Relaxed surfaces of LaF3 (Pnma)

Miller indices refer to the conventional cell with roughly a = 6.9 Å, b = 7.3 Å, c = 4.5 Å. A slab's termination, or an adsorbate's site, needn't be the most stable one. Unless it was free, the lattice is the bulk crystal's, which may come from another functional.

A (010) slab (24 F and 8 La atoms), relaxed in r2SCAN:
32
Lattice="4.4669 0 0 0 6.9953 0 0 0 29.2633" pbc="T T F"
F 1.725 2.385 7.867
F 0.508 5.882 7.867
La 0.331 0.912 9.137
F 4.106 3.383 9.143
La 1.902 4.41 9.137
F 2.595 6.88 9.143
F 1.76 2.342 10.51
F 0.474 5.84 10.51
F 4.036 1.128 11.448
F 2.664 4.626 11.448
F 1.945 0.106 12.817
La 2.502 2.537 12.806
F 0.288 3.604 12.817
La 4.198 6.034 12.806
F 4.078 1.155 14.113
F 2.623 4.653 14.113
F 1.844 2.342 15.15
F 0.389 5.84 15.15
F 4.179 3.392 16.446
F 2.522 6.889 16.446
La 0.269 0.961 16.457
La 1.964 4.459 16.457
F 1.803 2.369 17.815
F 0.431 5.867 17.815
F 3.993 1.156 18.753
F 2.707 4.653 18.753
F 1.872 0.115 20.12
La 2.565 2.585 20.126
F 0.361 3.613 20.12
La 4.136 6.083 20.126
F 3.959 1.113 21.396
F 2.742 4.611 21.396

A (101) slab (36 F and 12 La atoms), relaxed in r2SCAN:
48
Lattice="7.3205 0 0 0 8.2999 0 0 0 27.2954" pbc="T T F"
F 5.49 1.106 7.961
F 5.49 5.215 8.415
F 0.421 7.076 8.834
F 3.239 7.076 8.834
La 5.49 3.043 9.216
F 0.533 3.56 9.424
F 3.127 3.56 9.424
La 5.49 7.426 9.482
La 1.83 5.677 10.08
F 4.082 1.179 10.183
F 6.899 1.179 10.183
La 1.83 1.791 10.672
F 4.146 5.748 10.903
F 6.835 5.748 10.903
F 1.83 7.719 11.437
F 5.49 3.306 11.568
F 1.83 3.872 11.879
F 5.49 7.827 12.032
F 0.529 1.441 12.708
F 3.131 1.441 12.708
La 5.49 5.499 12.914
La 5.49 1.6 13.349
F 0.511 6.003 13.419
F 3.149 6.003 13.419
F 4.172 3.613 13.876
F 6.809 3.613 13.876
La 1.83 8.016 13.947
La 1.83 4.117 14.381
F 4.19 8.175 14.588
F 6.791 8.175 14.588
F 1.83 1.79 15.263
F 5.49 5.744 15.417
F 1.83 6.31 15.727
F 5.49 1.897 15.858
F 0.486 3.868 16.393
F 3.174 3.868 16.393
La 5.49 7.825 16.623
F 0.421 0.138 17.113
F 3.239 0.138 17.113
La 5.49 3.939 17.215
La 1.83 2.19 17.813
F 4.193 6.056 17.872
F 6.788 6.056 17.872
La 1.83 6.574 18.079
F 4.081 2.54 18.461
F 6.9 2.54 18.461
F 1.83 4.401 18.881
F 1.83 0.211 19.335

A (201) slab (48 F and 16 La atoms), relaxed in r2SCAN:
64
Lattice="7.3205 0 0 0 11.3467 0 0 0 26.2161" pbc="T T F"
F 0.368 10.928 7.792
F 3.293 10.928 7.792
F 5.49 9.219 8.043
F 3.901 2.215 8.064
F 7.079 2.215 8.064
La 5.49 0.291 8.443
La 1.83 3.04 8.672
F 5.49 5.167 9.002
F 1.83 5.304 9.107
La 1.83 10.145 9.439
La 5.49 7.452 9.502
F 0.505 8.012 9.525
F 3.155 8.012 9.525
F 1.83 1.148 10.129
F 4.152 10.598 10.241
F 6.829 10.598 10.241
F 5.49 1.572 10.552
F 0.485 3.428 10.617
F 3.176 3.428 10.617
F 4.163 6.05 11.12
F 6.818 6.05 11.12
La 5.49 3.946 11.15
La 1.83 6.642 11.187
F 5.49 8.529 11.597
F 1.83 9.065 11.699
La 5.49 11.043 12.248
La 1.83 2.319 12.435
F 0.52 0.253 12.533
F 3.14 0.253 12.533
F 1.83 4.738 12.803
F 4.205 2.683 12.903
F 6.776 2.683 12.903
F 0.545 7.072 13.313
F 3.115 7.072 13.313
F 5.49 5.018 13.413
F 4.181 9.503 13.683
F 6.8 9.503 13.683
La 5.49 7.436 13.781
La 1.83 10.059 13.968
F 5.49 0.691 14.517
F 1.83 1.226 14.619
La 5.49 3.114 15.029
F 0.503 3.706 15.096
F 3.157 3.706 15.096
La 1.83 5.81 15.066
F 4.145 6.328 15.599
F 6.836 6.328 15.599
F 1.83 8.183 15.664
F 0.492 10.504 15.975
F 3.168 10.504 15.975
F 5.49 8.607 16.087
F 4.165 1.743 16.692
F 6.816 1.743 16.692
La 1.83 2.304 16.714
La 5.49 10.958 16.777
F 5.49 4.451 17.109
F 1.83 4.589 17.215
La 5.49 6.716 17.545
La 1.83 9.464 17.773
F 1.83 0.537 18.173
F 0.241 7.54 18.152
F 3.419 7.54 18.152
F 4.028 10.174 18.424
F 6.953 10.174 18.424

A (210) slab (48 F and 16 La atoms), relaxed in r2SCAN:
64
Lattice="4.4669 0 0 0 16.2264 0 0 0 27.627" pbc="T T F"
F 2.115 7.623 7.907
F 0.118 15.737 7.907
F 3.974 4.013 8.233
F 2.727 12.127 8.233
F 2.337 1.525 8.274
F 4.363 9.638 8.274
La 0.129 1.723 9.064
La 2.611 5.726 9.123
La 2.105 9.836 9.064
La 4.089 13.839 9.123
F 1.659 3.653 9.861
F 0.359 6.247 9.939
F 0.575 11.766 9.861
F 1.875 14.361 9.939
F 2.743 7.877 10.411
F 3.957 15.99 10.411
F 1.679 1.178 10.982
F 0.555 9.291 10.982
F 4.049 2.8 11.282
F 2.651 10.913 11.282
F 2.671 5.488 11.502
F 4.029 13.602 11.502
La 4.288 7.311 12.192
La 2.412 15.424 12.192
La 1.867 3.259 12.268
La 0.366 11.372 12.268
F 0.386 5.083 12.972
F 1.848 13.196 12.972
F 2.018 7.751 13.16
F 0.215 15.864 13.16
F 2.546 1.267 13.513
F 4.155 9.381 13.513
F 0.312 2.682 14.114
F 1.921 10.795 14.114
F 2.449 4.312 14.467
F 4.252 12.425 14.467
F 4.081 6.98 14.655
F 2.619 15.093 14.655
La 4.101 0.691 15.359
La 0.179 4.752 15.435
La 2.6 8.804 15.359
La 2.054 12.866 15.435
F 1.796 6.574 16.125
F 0.438 14.688 16.125
F 1.816 1.15 16.345
F 0.418 9.263 16.345
F 3.912 2.771 16.645
F 2.788 10.885 16.645
F 1.724 4.186 17.216
F 0.51 12.299 17.216
F 4.108 5.815 17.688
F 2.592 13.929 17.688
F 3.892 0.297 17.766
F 2.808 8.41 17.766
La 1.856 6.337 18.504
La 0.377 14.45 18.504
La 2.362 2.227 18.563
La 4.338 10.34 18.563
F 0.104 2.425 19.353
F 0.493 8.049 19.394
F 2.13 10.538 19.353
F 1.74 16.163 19.394
F 2.352 4.439 19.72
F 4.349 12.553 19.72
